Relaxed structures: Im-3m Li(100) on Pm-3m MgAu(100)

9 cells of Li(100) on 10 of MgAu(100), with [010] along [013]; the film is strained by −1.3% and −1.3% in the plane and +2.5% along its normal. The learned potential PET-MAD placed the film on the substrate, for up to three pairs of terminations. DFT then relaxed up to 6 Å on each side of the interface, with the rest of the substrate held and the rest of the film rigid, and the same atoms of each slab alone.

The interface (Au40Li63Mg40), relaxed in r2SCAN+rVV10:
143
Lattice="3.2533 9.7599 0 -9.7599 3.2533 0 0 0 36" pbc="T T F"
Mg -0.003 0.001 6.554
Mg -6.51 3.254 6.554
Mg -3.257 3.254 6.554
Mg -0.003 3.254 6.554
Mg -6.51 6.508 6.554
Mg -3.257 6.508 6.554
Mg -0.003 6.508 6.554
Mg -6.51 9.761 6.554
Mg -3.257 9.761 6.554
Mg -0.003 9.761 6.554
Au -4.881 1.627 8.028
Au -1.628 1.627 8.028
Au -8.134 4.881 8.028
Au -4.881 4.881 8.028
Au -1.628 4.881 8.028
Au 1.626 4.881 8.028
Au -4.881 8.134 8.028
Au -1.628 8.134 8.028
Au 1.626 8.134 8.028
Au -4.881 11.387 8.028
Mg -0.001 0.002 9.723
Mg -6.507 3.255 9.723
Mg -3.254 3.255 9.723
Mg -0.001 3.255 9.723
Mg -6.507 6.508 9.723
Mg -3.254 6.508 9.723
Mg -0.001 6.508 9.723
Mg -6.507 9.761 9.723
Mg -3.254 9.761 9.723
Mg -0.001 9.761 9.723
Au -4.88 1.627 11.326
Au -1.627 1.627 11.326
Au -8.133 4.88 11.326
Au -4.88 4.88 11.326
Au -1.627 4.88 11.326
Au 1.627 4.88 11.326
Au -4.88 8.133 11.326
Au -1.627 8.133 11.326
Au 1.627 8.133 11.326
Au -4.88 11.387 11.326
Mg -3.259 3.244 12.962
Mg -6.503 3.259 12.961
Mg -0.002 3.256 12.955
Mg -6.507 6.495 12.956
Mg -3.248 6.507 12.958
Mg -0.001 6.5 12.953
Mg -6.502 9.769 12.96
Mg -3.253 9.755 12.958
Mg 0.004 9.772 12.961
Mg 3.251 9.75 12.964
Au -1.606 1.635 14.603
Au -8.157 4.875 14.584
Au -4.864 4.883 14.601
Au -1.645 4.862 14.592
Au -8.121 8.131 14.568
Au -4.891 8.117 14.585
Au -1.598 8.138 14.582
Au 1.606 8.134 14.599
Au -4.849 11.39 14.6
Au -1.646 11.383 14.603
Mg -3.263 3.234 16.228
Mg -6.502 3.283 16.221
Mg -0.01 3.267 16.234
Mg -6.516 6.493 16.211
Mg -3.241 6.522 16.209
Mg -0.021 6.477 16.189
Mg -3.236 9.701 16.208
Mg -6.484 9.786 16.192
Mg 0.02 9.797 16.226
Mg -6.511 12.978 16.229
Au -8.119 8.169 17.735
Au -8.18 4.89 17.818
Au -1.547 8.087 17.842
Au 1.569 8.073 17.842
Au -4.782 11.352 17.835
Au -1.665 11.376 17.845
Au -1.532 1.63 17.912
Au -1.673 4.848 17.869
Au -4.875 4.959 17.85
Au -4.937 8.136 17.865
Li -3.294 3.191 19.067
Li -6.488 3.372 19.103
Li -3.261 6.605 19.089
Li -3.187 9.702 19.084
Li 0.017 9.742 19.078
Li -6.525 9.781 19.09
Li -6.412 12.892 19.084
Li -0.001 6.319 19.178
Li -6.69 6.58 19.17
Li 0.127 3.334 19.276
Li -4.995 5.131 20.544
Li -1.402 1.301 20.622
Li -1.978 4.76 20.634
Li 1.536 7.896 20.614
Li -4.567 11.52 20.609
Li -4.64 1.615 20.712
Li -1.679 8.103 20.736
Li -4.966 8.438 20.748
Li -8.229 4.748 21.808
Li -7.727 8.074 21.859
Li -0.661 6.053 22.585
Li -3.847 6.771 22.58
Li 0.207 9.329 22.603
Li -3.068 10.096 22.619
Li -6.342 11.279 22.627
Li -2.086 2.798 22.68
Li -5.233 3.569 22.666
Li -0.849 0.466 24.249
Li -4.102 1.55 24.249
Li -7.356 2.635 24.249
Li 0.235 3.719 24.249
Li -3.018 4.803 24.249
Li -6.271 5.888 24.249
Li 1.32 6.972 24.249
Li -1.934 8.057 24.249
Li -5.187 9.141 24.249
Li -1.934 2.636 25.975
Li -5.187 3.721 25.975
Li -8.441 4.805 25.975
Li -0.85 5.89 25.975
Li -4.103 6.974 25.975
Li -7.356 8.059 25.975
Li 0.235 9.143 25.975
Li -3.018 10.228 25.975
Li -6.272 11.312 25.975
Li -0.848 0.471 27.707
Li -4.101 1.556 27.707
Li -7.354 2.64 27.707
Li 0.237 3.725 27.707
Li -3.017 4.809 27.707
Li -6.27 5.894 27.707
Li 1.321 6.978 27.707
Li -1.932 8.063 27.707
Li -5.185 9.147 27.707
Li -1.932 2.64 29.599
Li -5.186 3.724 29.599
Li -8.439 4.809 29.599
Li -0.848 5.893 29.599
Li -4.101 6.978 29.599
Li -7.354 8.062 29.599
Li 0.236 9.146 29.599
Li -3.017 10.231 29.599
Li -6.27 11.315 29.599

The strained slab of Im-3m Li(100) alone (Li63), relaxed in r2SCAN+rVV10:
63
Lattice="3.2533 9.7599 0 -9.7599 3.2533 0 0 0 24" pbc="T T F"
Li -2.997 10.217 6.649
Li -1.913 2.625 6.683
Li -5.168 3.708 6.66
Li -8.415 4.792 6.684
Li -0.83 5.884 6.697
Li -4.08 6.962 6.657
Li -7.337 8.05 6.686
Li 0.258 9.132 6.675
Li -6.246 11.305 6.667
Li -0.828 0.452 8.563
Li -4.095 1.54 8.555
Li -7.324 2.615 8.557
Li 0.255 3.709 8.572
Li -3.015 4.792 8.562
Li -6.243 5.871 8.56
Li 1.347 6.969 8.571
Li -1.927 8.071 8.558
Li -5.153 9.141 8.56
Li -1.924 2.619 10.287
Li -5.172 3.703 10.299
Li -8.418 4.782 10.286
Li -0.84 5.885 10.282
Li -4.082 6.962 10.295
Li -7.33 8.042 10.286
Li 0.251 9.135 10.29
Li -2.999 10.216 10.308
Li -6.25 11.304 10.292
Li -0.831 0.45 12.001
Li -4.085 1.535 12.001
Li -7.338 2.619 12.001
Li 0.253 3.704 12.001
Li -3 4.788 12.001
Li -6.254 5.872 12.001
Li 1.337 6.957 12.001
Li -1.916 8.041 12.001
Li -5.169 9.126 12.001
Li -1.916 2.621 13.727
Li -5.17 3.705 13.727
Li -8.423 4.79 13.727
Li -0.832 5.874 13.727
Li -4.085 6.959 13.727
Li -7.338 8.043 13.727
Li 0.252 9.128 13.727
Li -3.001 10.212 13.727
Li -6.254 11.297 13.727
Li -0.83 0.456 15.459
Li -4.083 1.541 15.459
Li -7.337 2.625 15.459
Li 0.254 3.709 15.459
Li -2.999 4.794 15.459
Li -6.252 5.878 15.459
Li 1.339 6.963 15.459
Li -1.915 8.047 15.459
Li -5.168 9.132 15.459
Li -1.915 2.624 17.351
Li -5.168 3.709 17.351
Li -8.421 4.793 17.351
Li -0.83 5.878 17.351
Li -4.084 6.962 17.351
Li -7.337 8.047 17.351
Li 0.254 9.131 17.351
Li -2.999 10.216 17.351
Li -6.252 11.3 17.351

The interface (Au40Li63Mg40), relaxed in r2SCAN+rVV10:
143
Lattice="3.2533 9.7599 0 -9.7599 3.2533 0 0 0 38.4" pbc="T T F"
Au -1.629 1.624 7.448
Au -8.136 4.878 7.448
Au -4.883 4.878 7.448
Au -1.629 4.878 7.448
Au 1.624 4.878 7.448
Au -4.883 8.131 7.448
Au -1.629 8.131 7.448
Au 1.624 8.131 7.448
Au -4.883 11.384 7.448
Au -1.63 11.384 7.448
Mg -6.509 3.252 8.911
Mg -3.256 3.252 8.911
Mg -0.003 3.252 8.911
Mg -6.509 6.505 8.911
Mg -3.256 6.505 8.911
Mg -0.003 6.505 8.911
Mg -6.509 9.758 8.911
Mg -3.256 9.758 8.911
Mg -0.003 9.758 8.911
Mg 3.251 9.758 8.911
Au -4.88 1.628 10.618
Au -1.627 1.628 10.618
Au -8.133 4.881 10.618
Au -4.88 4.881 10.618
Au -1.627 4.881 10.618
Au 1.627 4.881 10.618
Au -4.88 8.135 10.618
Au -1.627 8.135 10.618
Au 1.627 8.135 10.618
Au -4.88 11.388 10.618
Mg 0 0 12.226
Mg -6.507 3.253 12.226
Mg -3.253 3.253 12.226
Mg 0 3.253 12.226
Mg -6.507 6.507 12.226
Mg -3.253 6.507 12.226
Mg 0 6.507 12.226
Mg -6.507 9.76 12.226
Mg -3.253 9.76 12.226
Mg 0 9.76 12.226
Au -1.634 1.631 13.844
Au -8.123 4.881 13.842
Au -4.878 4.883 13.847
Au -1.636 4.882 13.844
Au -8.133 8.129 13.84
Au -4.873 8.13 13.843
Au -1.63 8.133 13.842
Au 1.624 8.133 13.837
Au -4.874 11.381 13.838
Au -1.627 11.383 13.846
Mg 3.253 9.758 15.443
Mg -6.497 3.245 15.465
Mg -3.264 3.261 15.471
Mg -0.002 3.254 15.453
Mg -6.503 6.515 15.47
Mg -3.259 6.514 15.476
Mg -0.007 6.51 15.45
Mg -6.503 9.741 15.45
Mg -3.24 9.749 15.474
Mg -0.002 9.761 15.466
Au -1.631 1.627 17.11
Au -8.146 4.873 17.099
Au -4.912 4.895 17.14
Au -1.608 4.901 17.111
Au 1.622 4.883 17.116
Au 1.638 8.104 17.077
Au -4.878 11.351 17.078
Au -4.88 8.149 17.159
Au -1.614 8.148 17.152
Au -1.616 11.379 17.161
Mg -3.241 3.294 18.643
Mg -6.516 12.964 18.616
Mg -6.557 3.235 18.661
Mg -0.012 3.237 18.657
Mg -6.56 6.507 18.692
Mg -3.248 6.518 18.662
Mg 0.041 6.515 18.676
Mg 0.05 9.741 18.688
Mg -6.495 9.754 18.706
Mg -3.25 9.797 18.733
Li -1.629 1.637 20.507
Li -4.773 1.766 20.492
Li 1.519 4.805 20.525
Li -4.967 4.928 20.488
Li -1.674 4.92 20.497
Li -4.829 8.108 20.496
Li -1.518 8.125 20.48
Li -8.306 4.701 20.601
Li 1.821 8.086 20.675
Li -4.93 11.458 20.935
Li -6.798 6.235 22.102
Li -3.495 3.619 22.238
Li 0.315 9.705 22.166
Li -2.721 9.953 22.214
Li 0.014 6.391 22.305
Li -3.22 6.837 22.269
Li -6.429 9.177 22.275
Li -0.407 3.198 22.361
Li 0.115 0.5 23.343
Li -6.374 3.136 23.327
Li 2.13 7.572 23.963
Li -3.097 1.804 24.103
Li 1.376 4.283 24.052
Li -1.972 5.115 24.105
Li -5.163 6.219 24.119
Li -1.118 8.34 24.08
Li -4.385 9.382 24.113
Li -0.97 2.99 25.651
Li -4.223 4.074 25.651
Li -7.476 5.159 25.651
Li 0.115 6.243 25.651
Li -3.139 7.327 25.651
Li -6.392 8.412 25.651
Li 1.199 9.496 25.651
Li -2.054 10.581 25.651
Li -5.308 11.665 25.651
Li 0.114 0.823 27.377
Li -3.139 1.907 27.377
Li -6.393 2.992 27.377
Li 1.198 4.076 27.377
Li -2.055 5.161 27.377
Li -5.308 6.245 27.377
Li 2.283 7.329 27.377
Li -0.97 8.414 27.377
Li -4.224 9.498 27.377
Li -0.968 2.996 29.109
Li -4.222 4.08 29.109
Li -7.475 5.165 29.109
Li 0.116 6.249 29.109
Li -3.137 7.333 29.109
Li -6.391 8.418 29.109
Li 1.2 9.502 29.109
Li -2.053 10.587 29.109
Li -5.306 11.671 29.109
Li 0.116 0.826 31.001
Li -3.138 1.911 31.001
Li -6.391 2.995 31.001
Li 1.2 4.079 31.001
Li -2.053 5.164 31.001
Li -5.306 6.248 31.001
Li 2.285 7.333 31.001
Li -0.969 8.417 31.001
Li -4.222 9.502 31.001
